Relaxed structures from a DFT study of the Si vacancy at the 30° Shockley partial in Si (Fd-3m)

They can include metastable forms and reference structures, such as a clean host or a free molecule. Learned potentials proposed many of the starting structures, and made any amorphous part.

The defect in the perfect supercell (Si575, charge -1, net moment 1 μB), relaxed in r2SCAN:
575
Lattice="20.0042 -18.8602 0 20.0042 18.8602 0 0 0 15.3993" pbc="T T T"
Si 20.003 -18.854 0.009
Si 20.009 -16.496 0.004
Si 22.231 -15.709 0
Si 15.563 -13.354 0.004
Si 17.787 -12.569 0
Si 11.112 -10.215 0.005
Si 13.336 -9.429 0.002
Si 13.337 -7.072 0.001
Si 8.883 -6.288 0.004
Si 8.886 -3.931 0.003
Si 35.566 -3.92 0.023
Si 4.435 -3.145 0.006
Si 11.111 -3.145 0
Si 4.441 -0.786 0.003
Si 31.132 -0.784 0.014
Si 37.786 -0.779 0.014
Si 6.665 0.001 -0.001
Si 33.345 0.013 0.018
Si 20.002 2.361 0
Si 26.676 2.353 0.001
Si 33.344 2.366 0.013
Si 22.226 3.145 0.001
Si 28.898 3.141 0.006
Si 35.566 3.15 0.008
Si 15.554 3.151 -0.001
Si 15.547 5.511 -0.001
Si 22.221 5.503 0.005
Si 28.894 5.5 0.007
Si 17.77 6.296 0.004
Si 24.445 6.287 0.005
Si 31.117 6.288 0.007
Si 24.44 8.645 0.008
Si 17.758 8.655 0.007
Si 19.984 9.434 0.009
Si 26.664 9.43 0.007
Si 19.969 11.792 0.01
Si 26.662 11.787 0.007
Si 22.2 12.573 0.008
Si 22.214 14.931 0.01
Si 17.777 15.725 0.024
Si 15.51 12.584 0.05
Si 25.659 -6.29 1.847
Si 18.896 -15.711 1.929
Si 18.901 -13.353 1.925
Si 25.57 -13.354 1.915
Si 14.449 -12.57 1.929
Si 21.125 -12.566 1.919
Si 14.451 -10.213 1.926
Si 21.133 -10.208 1.914
Si 27.806 -10.207 1.9
Si 16.675 -9.428 1.922
Si 23.361 -9.423 1.904
Si 9.996 -7.072 1.93
Si 16.679 -7.071 1.919
Si 23.407 -7.067 1.882
Si 30.065 -7.057 1.857
Si 12.222 -6.287 1.926
Si 18.905 -6.284 1.914
Si 32.282 -6.276 1.907
Si 5.548 -3.93 1.931
Si 12.224 -3.93 1.924
Si 18.902 -3.926 1.918
Si 25.595 -3.934 1.903
Si 32.232 -3.92 1.945
Si 27.821 -3.165 1.89
Si 7.773 -3.144 1.927
Si 14.449 -3.145 1.922
Si 21.127 -3.142 1.914
Si 34.454 -3.136 1.946
Si 1.109 -0.783 1.934
Si 7.777 -0.786 1.924
Si 14.448 -0.787 1.921
Si 21.121 -0.784 1.92
Si 27.802 -0.801 1.912
Si 34.454 -0.779 1.942
Si 3.332 0.002 1.929
Si 10 0.001 1.921
Si 16.671 0.003 1.922
Si 23.345 0 1.919
Si 30.016 0.003 1.932
Si 36.675 0.007 1.939
Si 3.337 2.361 1.925
Si 10.003 2.36 1.917
Si 16.667 2.362 1.923
Si 23.339 2.358 1.925
Si 30.008 2.359 1.935
Si 36.678 2.364 1.934
Si 5.559 3.148 1.92
Si 12.225 3.149 1.916
Si 18.89 3.148 1.926
Si 25.563 3.142 1.926
Si 32.23 3.149 1.936
Si 12.227 5.509 1.909
Si 18.883 5.507 1.929
Si 25.557 5.501 1.93
Si 32.229 5.505 1.933
Si 7.788 6.295 1.91
Si 14.439 6.32 1.916
Si 21.107 6.29 1.93
Si 27.781 6.287 1.932
Si 21.1 8.649 1.933
Si 27.777 8.645 1.932
Si 14.423 8.689 1.893
Si 10.023 9.444 1.888
Si 16.654 9.445 1.935
Si 23.325 9.431 1.933
Si 30.002 9.43 1.93
Si 23.318 11.789 1.935
Si 18.879 12.578 1.949
Si 25.545 12.572 1.932
Si 18.888 14.935 1.945
Si 21.11 15.719 1.939
Si 16.656 11.802 1.953
Si 22.228 -15.714 3.85
Si 22.233 -13.356 3.845
Si 17.786 -12.569 3.849
Si 24.456 -12.57 3.839
Si 17.791 -10.212 3.845
Si 24.463 -10.212 3.833
Si 20.016 -9.426 3.838
Si 26.686 -9.426 3.823
Si 13.339 -7.072 3.85
Si 20.033 -7.069 3.829
Si 26.7 -7.068 3.812
Si 15.566 -6.287 3.846
Si 22.265 -6.286 3.812
Si 28.921 -6.285 3.782
Si 15.565 -3.93 3.845
Si 22.244 -3.929 3.835
Si 28.909 -3.929 3.835
Si 11.11 -3.145 3.849
Si 17.788 -3.141 3.844
Si 24.47 -3.149 3.829
Si 11.112 -0.787 3.846
Si 17.784 -0.783 3.846
Si 24.46 -0.79 3.84
Si 6.665 0 3.85
Si 13.335 0 3.845
Si 20.008 0.003 3.846
Si 26.684 -0.009 3.837
Si 6.668 2.358 3.845
Si 13.335 2.359 3.841
Si 26.676 2.352 3.848
Si 8.891 3.145 3.842
Si 15.555 3.155 3.845
Si 8.894 5.503 3.836
Si 15.548 5.516 3.842
Si 11.116 6.292 3.834
Si 11.118 8.651 3.823
Si 13.337 9.445 3.843
Si 20.002 -18.858 3.859
Si 20.005 -16.5 3.854
Si 15.562 -13.355 3.854
Si 11.112 -10.214 3.855
Si 13.337 -9.429 3.852
Si 8.879 -6.288 3.856
Si 8.885 -3.93 3.853
Si 35.559 -3.923 3.874
Si 4.438 -3.144 3.858
Si 31.128 -3.138 3.868
Si 4.442 -0.786 3.854
Si 31.12 -0.782 3.863
Si 37.784 -0.783 3.864
Si 33.342 0.005 3.865
Si 20.002 2.362 3.851
Si 33.342 2.362 3.861
Si 22.226 3.145 3.852
Si 28.896 3.145 3.858
Si 35.565 3.148 3.858
Si 22.219 5.505 3.857
Si 28.893 5.503 3.858
Si 17.773 6.295 3.855
Si 24.444 6.288 3.856
Si 31.117 6.289 3.857
Si 24.437 8.646 3.86
Si 17.766 8.653 3.858
Si 19.99 9.434 3.861
Si 26.663 9.43 3.858
Si 13.337 11.803 3.863
Si 19.99 11.792 3.873
Si 26.655 11.788 3.861
Si 15.556 12.579 3.886
Si 22.213 12.573 3.867
Si 22.219 14.931 3.864
Si 17.776 15.72 3.87
Si 30.01 -7.073 5.72
Si 25.568 -6.287 5.735
Si 10.004 9.429 5.747
Si 18.892 -15.716 5.779
Si 18.895 -13.358 5.775
Si 25.562 -13.36 5.765
Si 14.45 -12.571 5.779
Si 21.118 -12.572 5.77
Si 14.452 -10.213 5.776
Si 21.123 -10.214 5.765
Si 27.787 -10.216 5.752
Si 9.998 -9.43 5.78
Si 16.677 -9.428 5.771
Si 23.346 -9.429 5.757
Si 9.998 -7.072 5.779
Si 16.686 -7.071 5.767
Si 23.348 -7.071 5.75
Si 12.224 -6.287 5.775
Si 18.915 -6.285 5.76
Si 32.227 -6.285 5.793
Si 5.546 -3.931 5.785
Si 12.225 -3.93 5.773
Si 18.905 -3.928 5.767
Si 25.57 -3.929 5.761
Si 32.225 -3.928 5.799
Si 7.772 -3.146 5.779
Si 14.451 -3.145 5.77
Si 21.13 -3.145 5.764
Si 27.792 -3.144 5.76
Si 34.447 -3.143 5.799
Si 1.105 -0.787 5.785
Si 7.775 -0.788 5.775
Si 14.45 -0.788 5.768
Si 21.123 -0.786 5.769
Si 27.789 -0.787 5.769
Si 34.448 -0.785 5.793
Si 3.328 -0.002 5.779
Si 9.999 -0.003 5.771
Si 16.671 0.006 5.771
Si 23.347 -0.004 5.769
Si 30.01 0 5.787
Si 36.67 0 5.789
Si 3.332 2.357 5.775
Si 10.001 2.355 5.767
Si 16.666 2.366 5.772
Si 23.34 2.356 5.775
Si 30.007 2.358 5.785
Si 36.673 2.358 5.784
Si 5.555 3.142 5.77
Si 12.223 3.142 5.766
Si 25.564 3.139 5.775
Si 32.23 3.145 5.786
Si 18.889 3.15 5.777
Si 12.222 5.5 5.761
Si 18.881 5.51 5.784
Si 25.558 5.498 5.779
Si 32.23 5.503 5.782
Si 7.78 6.286 5.76
Si 14.442 6.293 5.774
Si 21.106 6.292 5.783
Si 27.781 6.286 5.784
Si 27.778 8.644 5.783
Si 14.436 8.651 5.773
Si 21.097 8.651 5.79
Si 16.657 9.436 5.789
Si 23.323 9.431 5.787
Si 16.652 11.792 5.818
Si 23.309 11.789 5.801
Si 18.874 12.574 5.803
Si 25.54 12.571 5.79
Si 18.88 14.932 5.798
Si 21.104 15.715 5.79
Si 28.876 -6.289 7.626
Si 20 -16.505 7.705
Si 22.223 -15.719 7.7
Si 15.56 -13.359 7.705
Si 22.226 -13.361 7.695
Si 17.784 -12.573 7.701
Si 24.448 -12.576 7.69
Si 11.113 -10.215 7.704
Si 17.788 -10.214 7.697
Si 24.452 -10.218 7.684
Si 13.338 -9.429 7.701
Si 20.012 -9.428 7.692
Si 26.672 -9.434 7.676
Si 13.342 -7.072 7.698
Si 20.02 -7.07 7.691
Si 26.665 -7.075 7.662
Si 8.884 -6.288 7.705
Si 15.569 -6.287 7.694
Si 22.246 -6.286 7.686
Si 8.887 -3.931 7.702
Si 15.565 -3.929 7.695
Si 22.24 -3.928 7.692
Si 28.896 -3.931 7.686
Si 35.543 -3.931 7.732
Si 31.119 -3.15 7.728
Si 4.43 -3.149 7.71
Si 11.111 -3.146 7.698
Si 17.789 -3.142 7.693
Si 24.465 -3.146 7.693
Si 4.436 -0.791 7.705
Si 11.112 -0.789 7.696
Si 17.784 -0.783 7.695
Si 24.458 -0.788 7.696
Si 31.116 -0.792 7.716
Si 37.776 -0.789 7.715
Si 6.661 -0.005 7.7
Si 13.337 -0.006 7.692
Si 20.009 0.001 7.695
Si 26.682 -0.004 7.699
Si 33.337 -0.003 7.718
Si 39.999 -0.004 7.71
Si 13.336 2.35 7.689
Si 6.664 2.353 7.696
Si 20.003 2.36 7.7
Si 26.675 2.354 7.702
Si 33.339 2.355 7.712
Si 8.887 3.138 7.692
Si 22.227 3.143 7.701
Si 28.899 3.138 7.713
Si 35.562 3.143 7.709
Si 15.554 3.151 7.7
Si 8.887 5.495 7.686
Si 15.546 5.512 7.706
Si 22.22 5.502 7.706
Si 28.895 5.498 7.709
Si 11.109 6.28 7.684
Si 17.767 6.298 7.712
Si 24.445 6.285 7.705
Si 31.117 6.287 7.707
Si 11.104 8.637 7.676
Si 24.439 8.644 7.709
Si 17.754 8.659 7.724
Si 13.322 9.431 7.7
Si 19.98 9.435 7.719
Si 26.664 9.43 7.708
Si 13.309 11.785 7.737
Si 26.662 11.787 7.71
Si 15.525 12.571 7.747
Si 22.18 12.57 7.731
Si 22.207 14.928 7.718
Si 17.763 15.712 7.723
Si 19.939 11.792 7.753
Si 29.968 -7.079 9.538
Si 18.889 -15.719 9.63
Si 18.895 -13.36 9.626
Si 25.557 -13.366 9.614
Si 14.448 -12.573 9.63
Si 21.118 -12.573 9.622
Si 14.451 -10.215 9.626
Si 21.124 -10.214 9.618
Si 27.781 -10.226 9.599
Si 9.999 -9.43 9.629
Si 16.675 -9.429 9.623
Si 23.348 -9.429 9.613
Si 10 -7.072 9.628
Si 16.68 -7.071 9.621
Si 23.362 -7.071 9.613
Si 12.226 -6.287 9.624
Si 18.906 -6.285 9.618
Si 25.591 -6.288 9.609
Si 5.547 -3.932 9.632
Si 12.226 -3.93 9.623
Si 18.901 -3.927 9.619
Si 25.581 -3.931 9.618
Si 27.807 -3.152 9.626
Si 7.772 -3.147 9.627
Si 14.451 -3.145 9.621
Si 21.126 -3.143 9.618
Si 1.096 -0.794 9.636
Si 7.774 -0.791 9.624
Si 14.449 -0.787 9.62
Si 21.121 -0.785 9.621
Si 27.795 -0.793 9.624
Si 34.441 -0.797 9.646
Si 3.321 -0.007 9.63
Si 9.998 -0.006 9.62
Si 16.671 0.003 9.621
Si 23.345 -0.001 9.622
Si 36.662 -0.007 9.64
Si 9.998 2.35 9.616
Si 30.011 2.344 9.639
Si 3.328 2.351 9.625
Si 16.666 2.362 9.624
Si 23.339 2.357 9.626
Si 36.67 2.353 9.635
Si 5.551 3.137 9.62
Si 12.224 3.128 9.612
Si 18.89 3.147 9.626
Si 25.563 3.141 9.628
Si 32.23 3.141 9.637
Si 12.221 5.48 9.604
Si 18.882 5.506 9.632
Si 25.558 5.5 9.63
Si 32.229 5.5 9.632
Si 7.775 6.277 9.61
Si 14.43 6.299 9.633
Si 21.107 6.289 9.632
Si 27.782 6.286 9.632
Si 21.098 8.648 9.639
Si 27.779 8.644 9.632
Si 14.411 8.663 9.642
Si 9.995 9.419 9.598
Si 23.324 9.429 9.635
Si 23.318 11.787 9.641
Si 25.545 12.571 9.634
Si 21.088 15.707 9.642
Si 32.175 -6.309 9.667
Si 32.206 -3.948 9.667
Si 34.427 -3.157 9.659
Si 30.021 -0.019 9.653
Si 16.628 9.445 9.653
Si 16.51 11.799 9.745
Si 18.784 12.568 9.688
Si 18.858 14.924 9.656
Si 22.23 -13.361 11.546
Si 24.454 -12.574 11.541
Si 17.788 -10.214 11.548
Si 24.461 -10.216 11.536
Si 20.013 -9.427 11.543
Si 26.685 -9.432 11.529
Si 13.339 -7.072 11.55
Si 20.022 -7.069 11.543
Si 26.719 -7.078 11.532
Si 15.565 -6.286 11.546
Si 22.251 -6.286 11.54
Si 28.959 -6.307 11.507
Si 15.563 -3.929 11.546
Si 22.242 -3.928 11.542
Si 28.937 -3.947 11.541
Si 11.111 -3.146 11.548
Si 17.787 -3.142 11.544
Si 24.467 -3.146 11.543
Si 11.112 -0.788 11.546
Si 17.784 -0.783 11.546
Si 24.459 -0.788 11.546
Si 6.659 -0.009 11.549
Si 13.336 -0.002 11.545
Si 20.007 0.002 11.546
Si 26.683 -0.006 11.549
Si 6.66 2.347 11.545
Si 13.334 2.355 11.543
Si 8.881 3.126 11.542
Si 15.553 3.151 11.549
Si 8.879 5.478 11.534
Si 11.102 6.234 11.525
Si 11.095 8.571 11.511
Si 19.998 -16.51 11.555
Si 22.222 -15.721 11.55
Si 15.56 -13.36 11.554
Si 17.784 -12.572 11.551
Si 11.113 -10.215 11.554
Si 13.337 -9.429 11.551
Si 8.884 -6.288 11.553
Si 8.887 -3.931 11.552
Si 35.497 -3.95 11.607
Si 4.432 -3.149 11.557
Si 4.436 -0.792 11.554
Si 31.131 -0.836 11.579
Si 37.763 -0.803 11.568
Si 33.337 -0.008 11.573
Si 39.989 -0.012 11.56
Si 20.002 2.36 11.55
Si 26.676 2.353 11.552
Si 33.339 2.351 11.562
Si 22.226 3.144 11.551
Si 28.899 3.141 11.558
Si 35.561 3.142 11.559
Si 15.545 5.511 11.555
Si 22.221 5.502 11.555
Si 28.895 5.499 11.556
Si 17.768 6.295 11.556
Si 24.445 6.286 11.555
Si 31.117 6.288 11.556
Si 24.44 8.644 11.558
Si 17.754 8.654 11.568
Si 13.268 9.442 11.565
Si 19.98 9.433 11.563
Si 26.665 9.429 11.556
Si 19.965 11.791 11.573
Si 26.662 11.787 11.557
Si 22.197 12.571 11.563
Si 22.211 14.928 11.562
Si 17.732 15.693 11.578
Si 31.174 -3.211 11.655
Si 15.267 12.556 11.699
Si 12.882 11.773 11.796
Si 30.448 -7.076 13.193
Si 27.822 -10.195 13.445
Si 10.054 9.449 13.415
Si 18.893 -15.714 13.479
Si 18.899 -13.356 13.475
Si 25.576 -13.35 13.465
Si 14.449 -12.571 13.479
Si 21.122 -12.569 13.471
Si 14.45 -10.214 13.476
Si 21.129 -10.211 13.467
Si 9.999 -9.43 13.479
Si 16.675 -9.428 13.472
Si 23.354 -9.426 13.461
Si 9.998 -7.072 13.478
Si 16.679 -7.071 13.471
Si 23.376 -7.069 13.462
Si 12.224 -6.287 13.475
Si 18.905 -6.285 13.467
Si 25.611 -6.289 13.452
Si 5.548 -3.931 13.481
Si 12.225 -3.93 13.473
Si 18.901 -3.927 13.469
Si 25.59 -3.931 13.462
Si 27.818 -3.157 13.462
Si 7.773 -3.146 13.477
Si 14.449 -3.144 13.471
Si 21.126 -3.143 13.467
Si 34.401 -3.146 13.525
Si 1.103 -0.787 13.483
Si 7.775 -0.789 13.474
Si 14.448 -0.787 13.47
Si 21.121 -0.784 13.47
Si 27.799 -0.797 13.471
Si 34.446 -0.79 13.501
Si 3.328 0 13.478
Si 9.999 -0.003 13.472
Si 16.67 0.004 13.471
Si 23.345 -0.001 13.471
Si 30.021 -0.007 13.485
Si 36.666 0.001 13.491
Si 3.336 2.36 13.475
Si 10 2.354 13.468
Si 16.666 2.362 13.473
Si 23.339 2.357 13.475
Si 30.01 2.351 13.482
Si 36.676 2.359 13.484
Si 5.56 3.148 13.47
Si 12.223 3.139 13.469
Si 18.889 3.148 13.475
Si 25.563 3.141 13.476
Si 32.231 3.145 13.484
Si 12.221 5.495 13.464
Si 18.883 5.506 13.48
Si 25.558 5.5 13.479
Si 32.23 5.502 13.481
Si 7.798 6.3 13.459
Si 14.434 6.307 13.478
Si 21.107 6.29 13.48
Si 27.782 6.286 13.481
Si 21.1 8.648 13.484
Si 27.779 8.644 13.481
Si 14.406 8.669 13.484
Si 16.633 9.444 13.487
Si 23.325 9.43 13.483
Si 16.591 11.804 13.512
Si 23.319 11.788 13.485
Si 18.834 12.574 13.488
Si 25.546 12.571 13.481
Si 18.872 14.931 13.494
Si 21.099 15.714 13.486
Si 32.271 -4.14 13.574
Si 29.162 -6.301 15.205
Si 26.848 -7.059 15.307
Si 13.254 11.958 15.261
Si 22.24 -13.35 15.394
Si 24.466 -12.561 15.388
Si 17.79 -10.212 15.396
Si 24.482 -10.2 15.38
Si 20.015 -9.426 15.391
Si 26.714 -9.414 15.366
Si 20.024 -7.069 15.39
Si 15.563 -6.286 15.396
Si 22.253 -6.285 15.381
Si 15.563 -3.929 15.396
Si 22.244 -3.927 15.389
Si 28.966 -3.947 15.366
Si 17.786 -3.141 15.394
Si 24.47 -3.147 15.385
Si 31.172 -3.137 15.39
Si 11.112 -0.788 15.397
Si 17.783 -0.783 15.395
Si 24.46 -0.788 15.394
Si 13.336 -0.002 15.396
Si 20.007 0.002 15.395
Si 26.684 -0.006 15.393
Si 6.671 2.36 15.395
Si 13.335 2.355 15.394
Si 8.893 3.15 15.391
Si 8.902 5.51 15.386
Si 11.122 6.307 15.384
Si 11.139 8.669 15.362
Si 13.321 9.564 15.377
